Relaxed structures: I4/mcm Ta2Si(211) on I4/mmm Y2BiO2(001)

3 cells of Ta2Si(211) on 8 of Y2BiO2(001), with [11-3] along [2-10]; the film is strained by +2.2% and −1.9% in the plane and +0.1% along its normal. The learned potential PET-MAD placed the film on the substrate, for up to three pairs of terminations. DFT then relaxed up to 6 Å on each side of the interface, with the rest of the substrate held and the rest of the film rigid, and the same atoms of each slab alone.

The interface (16 Bi, 32 O, 30 Si, 60 Ta and 32 Y atoms), relaxed in r2SCAN+rVV10:
170
Lattice="3.8552 7.7103 0 -11.5655 7.7103 0 0 0 38.4" pbc="T T F"
Bi -3.863 3.854 6.923
Bi -0.008 3.854 6.923
Bi -7.718 7.71 6.923
Bi -3.863 7.71 6.923
Bi -0.008 7.71 6.923
Bi 3.848 7.71 6.923
Bi -7.718 11.565 6.923
Bi -3.863 11.565 6.923
Y -1.938 1.928 9.387
Y -5.793 5.783 9.387
Y -1.938 5.783 9.387
Y 1.917 5.783 9.387
Y -9.648 9.638 9.387
Y -5.793 9.638 9.387
Y -1.938 9.638 9.387
Y -5.793 13.493 9.387
O -0.009 1.929 10.506
O -1.936 3.856 10.506
O 1.919 3.856 10.506
O -7.719 5.784 10.506
O -3.864 5.784 10.506
O -0.008 5.784 10.506
O -9.646 7.711 10.506
O -5.791 7.711 10.506
O -1.936 7.711 10.506
O 1.919 7.711 10.506
O -7.719 9.639 10.506
O -3.864 9.639 10.506
O -0.009 9.639 10.506
O -5.791 11.566 10.506
O -1.936 11.566 10.506
O -7.719 13.494 10.506
Y -3.866 3.858 11.594
Y -0.01 3.858 11.594
Y -7.721 7.713 11.594
Y -3.866 7.713 11.594
Y -0.011 7.713 11.594
Y 3.845 7.713 11.594
Y -7.721 11.568 11.594
Y -3.866 11.568 11.594
Bi -1.928 1.928 13.803
Bi -5.783 5.783 13.803
Bi -1.928 5.783 13.803
Bi 1.928 5.783 13.803
Bi -9.638 9.638 13.803
Bi -5.783 9.638 13.803
Bi -1.928 9.638 13.803
Bi -5.783 13.493 13.803
Y -3.848 3.854 16.006
Y -7.718 7.748 16.02
Y -3.841 7.718 16.031
Y -3.87 11.554 16.009
Y 0.004 3.89 16.059
Y -0.004 7.674 16.078
Y 3.842 7.709 16.061
Y -7.714 11.586 16.058
O -0.012 1.945 17.146
O -7.713 5.793 17.113
O -3.852 5.783 17.133
O -9.636 7.734 17.145
O -5.784 7.727 17.12
O -0.001 9.636 17.123
O -5.778 11.564 17.139
O -1.933 11.562 17.1
O -1.938 3.868 17.153
O 1.93 3.888 17.162
O -0.015 5.781 17.236
O -1.938 7.693 17.192
O 1.924 7.7 17.193
O -3.848 9.639 17.154
O -7.715 9.654 17.176
O -7.705 13.504 17.201
Y -5.787 5.78 18.138
Y -1.943 1.946 18.2
Y -5.773 9.633 18.24
Y -1.912 9.645 18.205
Y -9.659 9.668 18.225
Y -5.753 13.511 18.202
Y -1.971 5.759 18.288
Y 1.935 5.785 18.334
Si 0.605 3.935 20.441
Si -4.446 3.959 20.412
Si -5.787 11.637 20.55
Ta -8.387 8.189 21.023
Ta -3.267 8.202 21.015
Ta 1.869 8.169 21.08
Ta -8.326 11.075 21.138
Ta -3.149 11.1 21.146
Ta -1.887 3.4 21.231
Ta -0.576 6.26 21.217
Ta -7.066 13.918 21.224
Ta -5.739 6.21 21.261
Ta 0.637 1.537 21.544
Si -8.304 5.685 21.524
Si -3.13 5.705 21.518
Ta -0.652 9.287 21.533
Si 1.98 5.651 21.55
Ta -5.775 9.245 21.586
Si -7.031 7.481 23.046
Si -1.883 7.49 23.026
Ta -4.47 4.019 23.11
Ta 0.657 3.994 23.133
Si 3.27 7.474 23.051
Ta -5.767 11.729 23.172
Ta -8.311 9.724 23.548
Ta -3.168 9.729 23.547
Ta -1.882 1.998 23.566
Ta -9.571 7.03 23.558
Ta -4.431 7.034 23.564
Ta 0.705 7.021 23.561
Ta -7.021 5.067 23.942
Ta -1.883 5.072 23.94
Ta -8.312 12.771 23.949
Si 0.686 1.568 24.158
Si -5.743 9.283 24.169
Si -0.604 9.287 24.151
Si -3.224 3.362 25.396
Si -9.649 11.067 25.402
Si -4.5 11.069 25.405
Ta -7.1 7.53 25.611
Ta -1.957 7.533 25.602
Ta 3.183 7.533 25.61
Ta -0.632 2.947 25.995
Ta -4.49 5.556 25.964
Ta 0.65 5.556 25.964
Ta -7.057 10.658 25.995
Ta -1.917 10.658 25.995
Ta -5.775 13.267 25.964
Ta -9.603 8.677 26.373
Ta -4.463 8.677 26.373
Ta 0.678 8.677 26.373
Si -7.063 5.131 26.585
Si -1.923 5.131 26.585
Si -8.348 12.842 26.585
Si -5.806 6.908 27.794
Si -0.665 6.908 27.794
Si -7.091 14.619 27.794
Ta -3.258 3.391 28.061
Ta -9.683 11.102 28.061
Ta -4.543 11.102 28.061
Ta -0.677 1.452 28.365
Ta -8.38 6.479 28.432
Ta -3.239 6.479 28.432
Ta 1.901 6.48 28.432
Ta -7.102 9.163 28.365
Ta -1.962 9.163 28.365
Ta -5.772 4.46 28.805
Ta -0.632 4.46 28.805
Ta -7.058 12.17 28.805
Si -9.644 8.689 28.941
Si -4.504 8.689 28.941
Si 0.636 8.689 28.941
Si -1.963 2.759 30.413
Ta -5.824 6.901 30.381
Ta -0.684 6.901 30.381
Si -8.388 10.469 30.413
Si -3.248 10.469 30.413
Ta -7.109 14.611 30.381
Ta 0.6 2.25 30.715
Ta -3.298 4.995 30.718
Ta 1.842 4.995 30.718
Ta -5.825 9.96 30.715
Ta -0.685 9.96 30.715
Ta -4.583 12.705 30.718
Ta -8.336 7.943 30.993
Ta -3.196 7.943 30.993
Ta 1.945 7.943 30.993
Si -5.788 4.527 31.517
Si -0.648 4.527 31.517
Si -7.074 12.237 31.517

The strained slab of I4/mcm Ta2Si(211) alone (30 Si and 60 Ta atoms), relaxed in r2SCAN+rVV10:
90
Lattice="3.8552 7.7103 0 -11.5655 7.7103 0 0 0 25.6" pbc="T T F"
Si -4.484 3.84 7.272
Si 0.657 3.84 7.272
Si -5.769 11.55 7.271
Ta -8.376 8.201 7.811
Ta -3.236 8.201 7.811
Ta 1.904 8.201 7.811
Ta -1.838 3.427 8.067
Ta -5.756 6.083 8.07
Ta -0.616 6.083 8.07
Ta -8.263 11.137 8.066
Ta -3.123 11.137 8.066
Ta -7.041 13.794 8.07
Si -8.332 5.67 8.271
Si -3.192 5.67 8.271
Si 1.949 5.67 8.271
Ta 0.655 1.52 8.395
Ta -5.77 9.23 8.395
Ta -0.63 9.23 8.395
Si -7.025 7.433 9.825
Si -1.884 7.433 9.825
Si 3.256 7.433 9.825
Ta -4.471 3.983 9.968
Ta 0.669 3.983 9.968
Ta -5.756 11.694 9.968
Ta -1.87 1.954 10.374
Ta -9.563 6.988 10.368
Ta -4.423 6.988 10.368
Ta 0.717 6.988 10.368
Ta -8.296 9.665 10.374
Ta -3.155 9.665 10.373
Ta -7.027 5.04 10.724
Ta -1.887 5.039 10.724
Ta -8.312 12.75 10.724
Si 0.689 1.527 10.984
Si -5.736 9.238 10.984
Si -0.596 9.238 10.984
Si -3.208 3.32 12.213
Si -9.633 11.031 12.213
Si -4.493 11.031 12.213
Ta -7.096 7.487 12.413
Ta -1.956 7.487 12.413
Ta 3.184 7.487 12.413
Ta -0.629 2.905 12.806
Ta -4.487 5.514 12.775
Ta 0.653 5.514 12.775
Ta -7.054 10.615 12.806
Ta -1.914 10.615 12.806
Ta -5.772 13.224 12.775
Ta -9.6 8.634 13.184
Ta -4.459 8.634 13.184
Ta 0.681 8.634 13.184
Si -7.06 5.089 13.396
Si -1.919 5.089 13.396
Si -8.345 12.799 13.396
Si -5.803 6.866 14.605
Si -0.662 6.866 14.605
Si -7.088 14.576 14.605
Ta -3.255 3.349 14.872
Ta -9.68 11.059 14.872
Ta -4.54 11.059 14.872
Ta -0.674 1.41 15.176
Ta -8.377 6.437 15.243
Ta -3.236 6.437 15.243
Ta 1.904 6.437 15.243
Ta -7.099 9.12 15.176
Ta -1.959 9.12 15.176
Ta -5.769 4.417 15.616
Ta -0.629 4.417 15.616
Ta -7.055 12.128 15.616
Si -9.641 8.646 15.752
Si -4.501 8.646 15.752
Si 0.639 8.646 15.752
Si -1.96 2.716 17.224
Ta -5.821 6.858 17.192
Ta -0.681 6.858 17.192
Si -8.385 10.427 17.224
Si -3.245 10.427 17.224
Ta -7.106 14.569 17.192
Ta 0.603 2.207 17.526
Ta -3.295 4.952 17.529
Ta 1.845 4.952 17.529
Ta -5.822 9.918 17.526
Ta -0.682 9.918 17.526
Ta -4.58 12.663 17.529
Ta -8.333 7.901 17.804
Ta -3.192 7.901 17.804
Ta 1.948 7.901 17.804
Si -5.785 4.484 18.328
Si -0.645 4.484 18.328
Si -7.07 12.195 18.328

The interface (16 Bi, 32 O, 30 Si, 60 Ta and 32 Y atoms), relaxed in r2SCAN+rVV10:
170
Lattice="3.8552 7.7103 0 -11.5655 7.7103 0 0 0 38.4" pbc="T T F"
Y -1.931 1.931 7.416
Y -5.786 5.787 7.416
Y -1.931 5.787 7.416
Y 1.924 5.787 7.416
Y -9.641 9.642 7.416
Y -5.786 9.642 7.416
Y -1.931 9.642 7.416
Y -5.786 13.497 7.416
O -0.004 1.931 8.385
O -5.784 3.858 8.387
O -1.929 3.858 8.387
O 1.926 3.858 8.387
O -7.714 5.787 8.385
O -3.859 5.787 8.385
O -0.004 5.787 8.385
O -9.64 7.713 8.387
O -5.785 7.713 8.387
O -1.929 7.713 8.387
O 1.926 7.713 8.387
O -7.714 9.642 8.385
O -3.859 9.642 8.385
O -0.004 9.642 8.385
O -5.785 11.568 8.387
O -7.714 13.497 8.385
Y -3.86 3.856 9.612
Y -0.005 3.856 9.612
Y -7.715 7.712 9.612
Y -3.86 7.712 9.612
Y -0.005 7.712 9.612
Y 3.85 7.712 9.612
Y -7.715 11.567 9.612
Y -3.86 11.567 9.612
Bi -1.928 1.928 11.674
Bi -5.783 5.783 11.674
Bi -1.928 5.783 11.674
Bi 1.928 5.783 11.674
Bi -9.638 9.638 11.674
Bi -5.783 9.638 11.674
Bi -1.928 9.638 11.674
Bi -5.783 13.493 11.674
Y -3.865 3.875 13.801
Y 0.024 3.905 13.781
Y -7.706 7.688 13.778
Y -3.838 7.721 13.819
Y -0.007 7.737 13.807
Y 3.84 7.694 13.777
Y -7.726 11.559 13.818
Y -3.851 11.553 13.821
O 0.004 1.947 14.842
O -1.906 3.904 14.884
O -7.71 5.766 14.931
O -3.845 5.797 14.946
O -9.648 7.685 14.896
O -5.787 7.694 14.926
O 1.925 7.728 14.934
O -7.719 9.612 14.921
O -0.002 9.658 14.946
O -5.778 3.858 14.967
O 1.93 3.885 14.995
O 0.011 5.82 14.966
O -1.912 7.733 14.977
O -3.843 9.641 14.966
O -5.805 11.542 14.966
O -7.74 13.485 14.991
Y -1.899 1.985 15.937
Y -9.662 9.618 15.95
Y -5.769 5.789 16.034
Y -1.933 5.796 16.023
Y 1.903 5.838 16.045
Y -5.79 9.6 16.008
Y -5.794 13.483 15.976
Y -1.917 9.655 16.059
Bi 0.045 0.454 18.142
Bi -3.568 3.866 18.123
Bi -7.959 7.124 18.148
Bi 0.101 3.944 18.194
Bi -4.011 7.887 18.198
Bi -3.865 11.497 18.245
Bi 0.224 7.822 18.479
Bi -7.79 10.288 18.532
Si -7.764 13.579 19.912
Si -6.351 5.918 20.009
Si -1.345 5.95 20.044
Ta -10.34 10.062 20.304
Ta -5.266 10.051 20.29
Ta -0.123 10.055 20.422
Ta -3.855 5.484 20.571
Ta 1.266 5.467 20.611
Ta 2.411 8.112 20.627
Ta -2.571 8.196 20.612
Ta -5.202 13.136 20.577
Ta -7.741 8.142 20.768
Ta -1.395 3.544 20.961
Ta -2.626 11.277 21.028
Si -10.299 7.662 21.149
Ta -7.763 11.311 21.138
Si -5.167 7.696 21.2
Si -0.05 7.663 21.343
Si -3.914 9.5 22.44
Si -2.625 1.764 22.511
Si -9.053 9.492 22.495
Ta -6.519 5.991 22.672
Ta -1.385 5.954 22.706
Ta -7.796 13.735 22.654
Ta -0.037 1.34 23.017
Ta -3.92 4.004 23.018
Ta 1.211 4.005 23.011
Ta -5.2 11.733 23.011
Ta -6.445 9.086 23.101
Ta -1.357 9.073 23.118
Ta -9.044 7.07 23.435
Ta -3.897 7.078 23.442
Ta 1.26 7.052 23.481
Si -1.343 3.542 23.623
Si -2.637 11.285 23.638
Si -7.776 11.292 23.674
Si -5.22 5.338 24.89
Si -0.082 5.325 24.898
Si -6.508 13.048 24.89
Ta -2.671 1.806 25.088
Ta -9.105 9.508 25.085
Ta -3.952 9.513 25.062
Ta -2.637 4.924 25.482
Ta -6.495 7.533 25.452
Ta -1.355 7.533 25.452
Ta -9.062 12.635 25.482
Ta -3.922 12.635 25.482
Ta -7.78 15.244 25.452
Ta -0.042 2.943 25.86
Ta -6.467 10.653 25.86
Ta -1.327 10.654 25.86
Si -9.068 7.108 26.072
Si -3.927 7.108 26.072
Si 1.213 7.108 26.072
Si -1.385 1.175 27.281
Si -7.811 8.885 27.281
Si -2.67 8.885 27.281
Ta -5.263 5.368 27.548
Ta -0.123 5.368 27.548
Ta -6.548 13.079 27.548
Ta -2.682 3.429 27.852
Ta -10.384 8.457 27.92
Ta -5.244 8.457 27.92
Ta -0.104 8.457 27.92
Ta -9.107 11.14 27.852
Ta -3.967 11.14 27.852
Ta -7.777 6.437 28.292
Ta -2.637 6.437 28.292
Ta 2.503 6.437 28.292
Si -0.084 2.955 28.428
Si -6.509 10.666 28.428
Si -1.369 10.666 28.428
Ta -1.404 1.167 29.868
Si -3.968 4.736 29.9
Si 1.173 4.736 29.9
Ta -7.829 8.878 29.868
Ta -2.689 8.878 29.868
Si -5.253 12.446 29.9
Ta -1.405 4.227 30.203
Ta -10.443 6.972 30.205
Ta -5.303 6.972 30.205
Ta -0.162 6.972 30.205
Ta -7.83 11.937 30.203
Ta -2.69 11.937 30.203
Ta -10.341 9.92 30.48
Ta -5.2 9.92 30.48
Ta -0.06 9.92 30.48
Si -7.793 6.504 31.004
Si -2.653 6.504 31.004
Si 2.487 6.504 31.004
